Relaxed surfaces of Y3AlC3 (Pmma)

Miller indices refer to the conventional cell with roughly a = 7.1 Å, b = 3.6 Å, c = 10.0 Å. A slab's termination, or an adsorbate's site, needn't be the most stable one. Unless it was free, the lattice is the bulk crystal's, which may come from another functional.

A (210) slab with C added as an adsorbate (6 Al, 19 C and 18 Y atoms), relaxed in RPBE with the first 28 atoms held:
43
Lattice="9.9598 0 0 0 10.0145 0 0 0 20.4029" pbc="T T F"
C 0.692 3.617 6.283
C 9.347 3.763 6.302
C 9.267 8.625 6.283
C 0.613 8.77 6.302
Y 3.051 3.861 6.412
Y 6.909 8.868 6.412
C 7.09 1.213 6.481
Y 9.503 1.194 6.498
Al 5.068 1.277 6.474
Y 6.969 3.654 6.494
Y 0.456 6.201 6.498
C 2.87 6.221 6.481
Al 4.892 6.284 6.474
Y 2.991 8.661 6.494
Y 2.992 1.235 8.934
C 0.667 1.309 8.909
Y 6.968 6.242 8.934
C 9.292 6.316 8.909
C 9.292 1.231 8.994
Y 6.968 1.305 8.969
Al 5.031 3.774 8.951
C 7.067 3.774 8.951
Y 9.512 3.774 8.951
C 0.667 6.239 8.994
Y 2.992 6.312 8.969
Y 0.447 8.781 8.951
C 2.892 8.781 8.951
Al 4.929 8.781 8.951
Y 0.01 1.286 11.443
Y 6.992 3.936 11.418
Al 5.033 6.258 11.395
C 7.071 6.305 11.4
Y 9.52 6.329 11.392
Y 2.986 8.866 11.428
Y 3.052 3.645 11.513
Y 6.939 8.619 11.504
C 9.349 3.78 11.611
C 0.695 3.91 11.614
C 0.615 8.706 11.61
C 2.242 1.266 11.695
C 3.552 1.257 11.736
Al 5.44 1.274 11.663
C 9.27 8.851 11.673

A (210) slab (6 Al, 18 C and 18 Y atoms), relaxed in RPBE with the first 28 atoms held:
42
Lattice="9.9598 0 0 0 10.0145 0 0 0 20.4029" pbc="T T F"
C 0.692 3.617 6.283
C 9.347 3.763 6.302
C 9.267 8.625 6.283
C 0.613 8.77 6.302
Y 3.051 3.861 6.412
Y 6.909 8.868 6.412
C 7.09 1.213 6.481
Y 9.503 1.194 6.498
Al 5.068 1.277 6.474
Y 6.969 3.654 6.494
Y 0.456 6.201 6.498
C 2.87 6.221 6.481
Al 4.892 6.284 6.474
Y 2.991 8.661 6.494
Y 2.992 1.235 8.934
C 0.667 1.309 8.909
Y 6.968 6.242 8.934
C 9.292 6.316 8.909
C 9.292 1.231 8.994
Y 6.968 1.305 8.969
Al 5.031 3.774 8.951
C 7.067 3.774 8.951
Y 9.512 3.774 8.951
C 0.667 6.239 8.994
Y 2.992 6.312 8.969
Y 0.447 8.781 8.951
C 2.892 8.781 8.951
Al 4.929 8.781 8.951
Y 0.463 1.348 11.406
C 2.872 1.327 11.421
Al 4.893 1.262 11.424
Y 6.973 3.892 11.409
Al 5.072 6.27 11.434
C 7.094 6.334 11.421
Y 9.502 6.353 11.406
Y 2.993 8.901 11.411
Y 3.053 3.687 11.491
Y 6.913 8.695 11.491
C 9.352 3.789 11.599
C 0.697 3.932 11.617
C 0.616 8.792 11.604
C 9.272 8.937 11.621

A (101) slab (4 Al, 12 C and 12 Y atoms), relaxed in RPBE with the first 11 atoms held:
28
Lattice="3.5662 0 0 0 12.1907 0 0 0 25.925" pbc="T T F"
C 0 1.357 10.609
C 0 6.78 11.084
C 1.783 9.664 11.282
Y 1.783 2.422 11.935
Y 0 11.528 12.035
Al 0 5.125 12.252
Y 1.783 7.672 12.532
C 1.783 0.578 13.393
C 1.783 11.613 14.044
Y 1.783 4.518 14.905
Al 0 7.066 15.184
C 1.783 8.782 7.832
C 1.783 7.564 8.194
Y 1.783 0.474 9.222
Al 0 3.068 9.492
Y 0 8.847 9.602
Y 1.783 5.703 9.727
C 1.783 10.695 10.44
Y 0 0.716 15.427
Y 1.783 9.753 15.449
C 1.783 2.54 16.2
C 0 5.422 16.448
C 0 10.807 16.888
C 1.783 1.492 17.075
Y 0 3.371 17.648
Y 1.783 6.51 17.707
Al 0 9.034 17.872
Y 1.783 11.681 18.208

A (101) slab (4 Al, 12 C and 12 Y atoms), relaxed in RPBE with the first 16 atoms held:
28
Lattice="3.5662 0 0 0 12.1907 0 0 0 25.925" pbc="T T F"
C 1.783 8.782 6.582
C 1.783 7.564 6.944
Y 1.783 0.474 7.972
Al 0 3.068 8.242
Y 0 8.847 8.352
Y 1.783 5.703 8.477
C 1.783 10.695 9.19
C 0 1.357 9.359
C 0 6.78 9.834
C 1.783 9.664 10.032
Y 1.783 2.422 10.685
Y 0 11.528 10.785
Al 0 5.125 11.002
Y 1.783 7.672 11.282
C 1.783 0.578 12.143
C 1.783 11.613 12.794
Y 1.783 4.593 13.74
Al 0 7.15 14.119
Y 0 0.739 14.179
Y 1.783 9.778 14.222
C 1.783 2.572 14.965
C 0 5.456 15.304
C 0 10.825 15.659
C 1.783 1.511 15.826
Y 0 3.366 16.445
Y 1.783 6.515 16.596
Al 0 9.043 16.631
Y 1.783 11.707 16.971

A (101) slab with C added as an adsorbate (8 Al, 25 C and 24 Y atoms), relaxed in RPBE with the first 40 atoms held:
57
Lattice="7.1325 0 0 0 12.1907 0 0 0 25.925" pbc="T T F"
Y 1.783 11.681 6.467
Y 5.349 11.681 6.467
Al 0 9.034 6.803
Al 3.566 9.034 6.803
Y 0 3.371 7.027
Y 3.566 3.371 7.027
Y 1.783 6.51 6.968
Y 5.349 6.51 6.968
C 1.783 1.492 7.6
C 5.349 1.492 7.6
C 0 10.807 7.787
C 3.566 10.807 7.787
C 0 5.422 8.227
C 3.566 5.422 8.227
C 1.783 2.54 8.475
C 5.349 2.54 8.475
Y 0 0.716 9.248
Y 3.566 0.716 9.248
Y 1.783 9.753 9.226
Y 5.349 9.753 9.226
Al 0 7.066 9.491
Al 3.566 7.066 9.491
Y 1.783 4.518 9.77
Y 5.349 4.518 9.77
C 1.783 11.613 10.631
C 5.349 11.613 10.631
C 1.783 0.578 11.282
C 5.349 0.578 11.282
Y 1.783 7.672 12.143
Y 5.349 7.672 12.143
Al 0 5.125 12.423
Al 3.566 5.125 12.423
Y 0 11.528 12.64
Y 3.566 11.528 12.64
Y 1.783 2.422 12.74
Y 5.349 2.422 12.74
C 1.783 9.664 13.393
C 5.349 9.664 13.393
C 0 6.78 13.591
C 3.566 6.78 13.591
C 0 1.359 14.128
C 3.566 1.367 14.158
C 1.766 10.666 14.282
C 5.366 10.666 14.282
Y 1.758 5.715 14.996
Y 5.374 5.715 14.996
Y 0 8.734 15.045
Y 3.566 8.804 14.989
Al 0 3.092 15.182
Al 3.566 3.122 15.184
Y 1.779 0.494 15.46
Y 5.354 0.494 15.46
C 1.993 7.86 16.437
C 5.14 7.86 16.437
C 1.096 7.125 16.979
C 6.036 7.125 16.979
C 0 6.315 17.164

A (101) slab with C added as an adsorbate (8 Al, 25 C and 24 Y atoms), relaxed in RPBE with the first 40 atoms held:
57
Lattice="7.1325 0 0 0 12.1907 0 0 0 25.925" pbc="T T F"
Y 1.783 11.681 6.467
Y 5.349 11.681 6.467
Al 0 9.034 6.803
Al 3.566 9.034 6.803
Y 0 3.371 7.027
Y 3.566 3.371 7.027
Y 1.783 6.51 6.968
Y 5.349 6.51 6.968
C 1.783 1.492 7.6
C 5.349 1.492 7.6
C 0 10.807 7.787
C 3.566 10.807 7.787
C 0 5.422 8.227
C 3.566 5.422 8.227
C 1.783 2.54 8.475
C 5.349 2.54 8.475
Y 0 0.716 9.248
Y 3.566 0.716 9.248
Y 1.783 9.753 9.226
Y 5.349 9.753 9.226
Al 0 7.066 9.491
Al 3.566 7.066 9.491
Y 1.783 4.518 9.77
Y 5.349 4.518 9.77
C 1.783 11.613 10.631
C 5.349 11.613 10.631
C 1.783 0.578 11.282
C 5.349 0.578 11.282
Y 1.783 7.672 12.143
Y 5.349 7.672 12.143
Al 0 5.125 12.423
Al 3.566 5.125 12.423
Y 0 11.528 12.64
Y 3.566 11.528 12.64
Y 1.783 2.422 12.74
Y 5.349 2.422 12.74
C 1.783 9.664 13.393
C 5.349 9.664 13.393
C 0 6.78 13.591
C 3.566 6.78 13.591
C 0 1.371 14.171
C 3.566 1.373 14.163
C 1.782 10.667 14.28
C 5.351 10.667 14.28
Y 1.793 5.765 14.986
Y 5.339 5.765 14.986
Y 3.566 8.747 15.023
Y 0 8.794 15.04
Al 0 3.14 15.184
Al 3.566 3.133 15.187
Y 1.781 0.489 15.464
Y 5.352 0.489 15.464
C 1.913 7.687 16.429
C 5.219 7.687 16.429
C 1.108 8.302 17.227
C 6.024 8.302 17.227
C 0 8.972 17.663

A (101) slab (8 Al, 24 C and 24 Y atoms), relaxed in RPBE with the first 40 atoms held:
56
Lattice="7.1325 0 0 0 12.1907 0 0 0 25.925" pbc="T T F"
Y 1.783 11.681 6.467
Y 5.349 11.681 6.467
Al 0 9.034 6.803
Al 3.566 9.034 6.803
Y 0 3.371 7.027
Y 3.566 3.371 7.027
Y 1.783 6.51 6.968
Y 5.349 6.51 6.968
C 1.783 1.492 7.6
C 5.349 1.492 7.6
C 0 10.807 7.787
C 3.566 10.807 7.787
C 0 5.422 8.227
C 3.566 5.422 8.227
C 1.783 2.54 8.475
C 5.349 2.54 8.475
Y 0 0.716 9.248
Y 3.566 0.716 9.248
Y 1.783 9.753 9.226
Y 5.349 9.753 9.226
Al 0 7.066 9.491
Al 3.566 7.066 9.491
Y 1.783 4.518 9.77
Y 5.349 4.518 9.77
C 1.783 11.613 10.631
C 5.349 11.613 10.631
C 1.783 0.578 11.282
C 5.349 0.578 11.282
Y 1.783 7.672 12.143
Y 5.349 7.672 12.143
Al 0 5.125 12.423
Al 3.566 5.125 12.423
Y 0 11.528 12.64
Y 3.566 11.528 12.64
Y 1.783 2.422 12.74
Y 5.349 2.422 12.74
C 1.783 9.664 13.393
C 5.349 9.664 13.393
C 0 6.78 13.591
C 3.566 6.78 13.591
C 0 1.352 14.175
C 3.566 1.351 14.175
C 1.782 10.69 14.241
C 5.35 10.69 14.241
Y 1.783 5.712 14.955
Y 5.35 5.712 14.955
Y 0 8.848 15.072
Y 3.566 8.85 15.073
Al 0 3.095 15.205
Al 3.566 3.095 15.204
Y 1.783 0.457 15.481
Y 5.35 0.457 15.481
C 1.784 7.591 16.473
C 5.348 7.591 16.473
C 1.783 8.803 16.855
C 5.349 8.803 16.855

A (101) slab with AlCY3 beyond the crystal's formula (4 Al, 10 C and 12 Y atoms), relaxed in r2SCAN+rVV10:
26
Lattice="3.5662 0 0 0 12.1907 0 0 0 24.4014" pbc="T T F"
Y 1.783 0.469 7.811
Al 0 3.141 8.141
Y 1.783 5.665 8.183
Y 0 8.838 8.343
C 1.783 10.662 8.944
C 0 1.372 9.085
C 0 6.729 9.451
C 1.783 9.612 9.811
Y 1.783 2.429 10.515
Y 0 11.446 10.549
Al 0 5.042 10.619
Y 1.783 7.581 11.009
C 1.783 0.572 11.885
C 1.783 11.619 12.517
Y 1.783 4.609 13.392
Al 0 7.149 13.782
Y 0 0.745 13.852
Y 1.783 9.762 13.887
C 1.783 2.579 14.591
C 0 5.462 14.95
C 0 10.819 15.316
C 1.783 1.529 15.457
Y 0 3.352 16.058
Y 1.783 6.525 16.219
Al 0 9.05 16.26
Y 1.783 11.722 16.59

A (101) slab with Al2C2Y6 beyond the crystal's formula (6 Al, 14 C and 18 Y atoms), relaxed in r2SCAN+rVV10:
38
Lattice="3.5662 0 0 0 12.1907 0 0 0 30.1447" pbc="T T F"
Y 1.783 0.008 8.016
Al 0 2.814 8.093
Y 0 8.888 8.205
Y 1.783 5.464 8.271
C 0 1.088 9.15
C 1.783 10.042 9.242
C 0 6.739 9.354
Y 1.783 2.265 10.536
Al 0 5.139 10.717
Y 0 11.241 10.71
Y 1.783 7.748 10.85
C 1.783 0.424 11.948
C 1.783 11.488 12.642
Y 1.783 4.483 13.318
Al 0 6.995 13.42
Y 0 0.607 13.914
Y 1.783 9.715 14.136
C 1.783 2.513 14.634
C 0 5.431 14.703
C 0 10.813 15.442
C 1.783 1.54 15.51
Y 1.783 6.529 16.009
Y 0 3.447 16.231
Al 0 9.25 16.724
Y 1.783 11.761 16.826
C 1.783 4.756 17.502
C 1.783 3.63 18.196
Y 1.783 8.497 19.295
Y 0 5.004 19.435
Al 0 11.105 19.428
Y 1.783 1.789 19.609
C 0 9.505 20.791
C 1.783 6.202 20.903
C 0 2.966 20.994
Y 0 7.356 21.939
Y 1.783 10.78 21.874
Al 0 1.24 22.052
Y 1.783 4.046 22.129

A (101) slab with C2Y6 beyond the crystal's formula (6 Al, 20 C and 24 Y atoms), relaxed in r2SCAN+rVV10:
50
Lattice="3.5662 0 0 0 24.3815 0 0 0 24.4014" pbc="T T F"
Y 1.783 0.405 7.767
Y 1.783 12.61 7.776
Al 0 3.083 8.071
Y 1.783 5.617 8.09
Y 0 8.814 8.273
Y 0 20.955 8.372
Y 1.783 17.833 8.506
C 1.783 10.635 8.894
C 1.783 22.804 8.92
C 0 1.318 9.031
C 0 13.476 9.032
C 0 6.685 9.331
C 0 18.897 9.635
C 1.783 9.576 9.741
C 1.783 21.789 9.821
Y 1.783 14.57 10.342
Y 1.783 2.385 10.444
Al 0 5.011 10.516
Y 0 11.391 10.535
Y 0 23.604 10.545
Y 1.783 7.557 10.908
Al 0 17.277 10.906
Y 1.783 19.864 11.147
C 1.783 0.565 11.871
C 1.783 12.767 11.89
C 1.783 11.614 12.511
C 1.783 23.817 12.53
Y 1.783 4.518 13.255
Al 0 7.104 13.495
Y 1.783 16.824 13.493
Y 0 0.777 13.856
Y 0 12.99 13.866
Al 0 19.37 13.886
Y 1.783 21.996 13.958
Y 1.783 9.811 14.059
C 1.783 2.593 14.58
C 1.783 14.805 14.661
C 0 5.484 14.766
C 0 17.696 15.071
C 0 10.906 15.37
C 0 23.064 15.37
C 1.783 1.577 15.482
C 1.783 13.747 15.507
Y 1.783 6.548 15.895
Y 0 3.426 16.03
Y 0 15.567 16.128
Y 1.783 18.765 16.311
Al 0 21.298 16.33
Y 1.783 11.771 16.626
Y 1.783 23.977 16.635

A (101) slab with Y6 beyond the crystal's formula (10 Al, 30 C and 36 Y atoms), relaxed in r2SCAN+rVV10:
76
Lattice="3.5662 0 0 0 24.3815 0 0 0 30.1447" pbc="T T F"
Y 1.783 12.542 7.792
Y 1.783 0.046 8
Y 1.783 5.44 8.105
Al 0 2.841 8.164
Y 0 21.145 8.228
Y 0 8.703 8.293
Y 1.783 17.952 8.489
C 1.783 10.555 8.917
C 0 13.444 9.029
C 0 1.088 9.165
C 0 6.548 9.322
C 1.783 22.307 9.259
C 0 19.124 9.552
C 1.783 9.49 9.756
Y 1.783 14.585 10.294
Al 0 4.876 10.527
Y 0 11.36 10.542
Y 1.783 2.225 10.565
Y 0 23.478 10.707
Y 1.783 7.441 10.901
Al 0 17.547 10.908
Y 1.783 20.179 11.008
C 1.783 12.805 11.852
C 1.783 0.397 11.978
C 1.783 11.659 12.498
C 1.783 23.646 12.66
Y 1.783 4.473 13.298
Y 1.783 16.692 13.401
Al 0 7.026 13.501
Al 0 19.201 13.581
Y 0 0.596 13.931
Y 0 12.877 13.877
Y 1.783 9.784 13.975
Y 1.783 21.9 14.164
C 1.783 2.511 14.631
C 1.783 14.716 14.641
C 0 5.413 14.697
C 0 17.608 14.831
C 0 10.827 15.314
C 0 23.022 15.448
C 1.783 1.543 15.514
C 1.783 13.719 15.504
Y 1.783 6.535 15.981
Y 0 3.458 16.214
Y 1.783 18.651 16.17
Y 0 15.558 16.268
Al 0 9.234 16.564
Al 0 21.409 16.644
Y 1.783 11.743 16.743
Y 1.783 23.962 16.847
C 1.783 4.789 17.485
C 1.783 16.776 17.647
C 1.783 3.657 18.167
C 1.783 15.63 18.293
Y 1.783 8.256 19.137
Al 0 10.888 19.237
Y 1.783 20.994 19.244
Y 0 4.957 19.438
Y 1.783 1.828 19.58
Y 0 17.075 19.603
Al 0 23.559 19.618
Y 1.783 13.85 19.85
C 1.783 18.945 20.388
C 0 9.311 20.593
C 0 21.887 20.822
C 1.783 6.128 20.886
C 0 2.965 20.98
C 0 14.991 21.116
C 1.783 17.88 21.227
Y 1.783 10.484 21.655
Y 0 7.29 21.917
Y 0 19.732 21.851
Al 0 1.213 21.981
Y 1.783 22.996 22.04
Y 1.783 4.007 22.144
Y 1.783 15.893 22.352
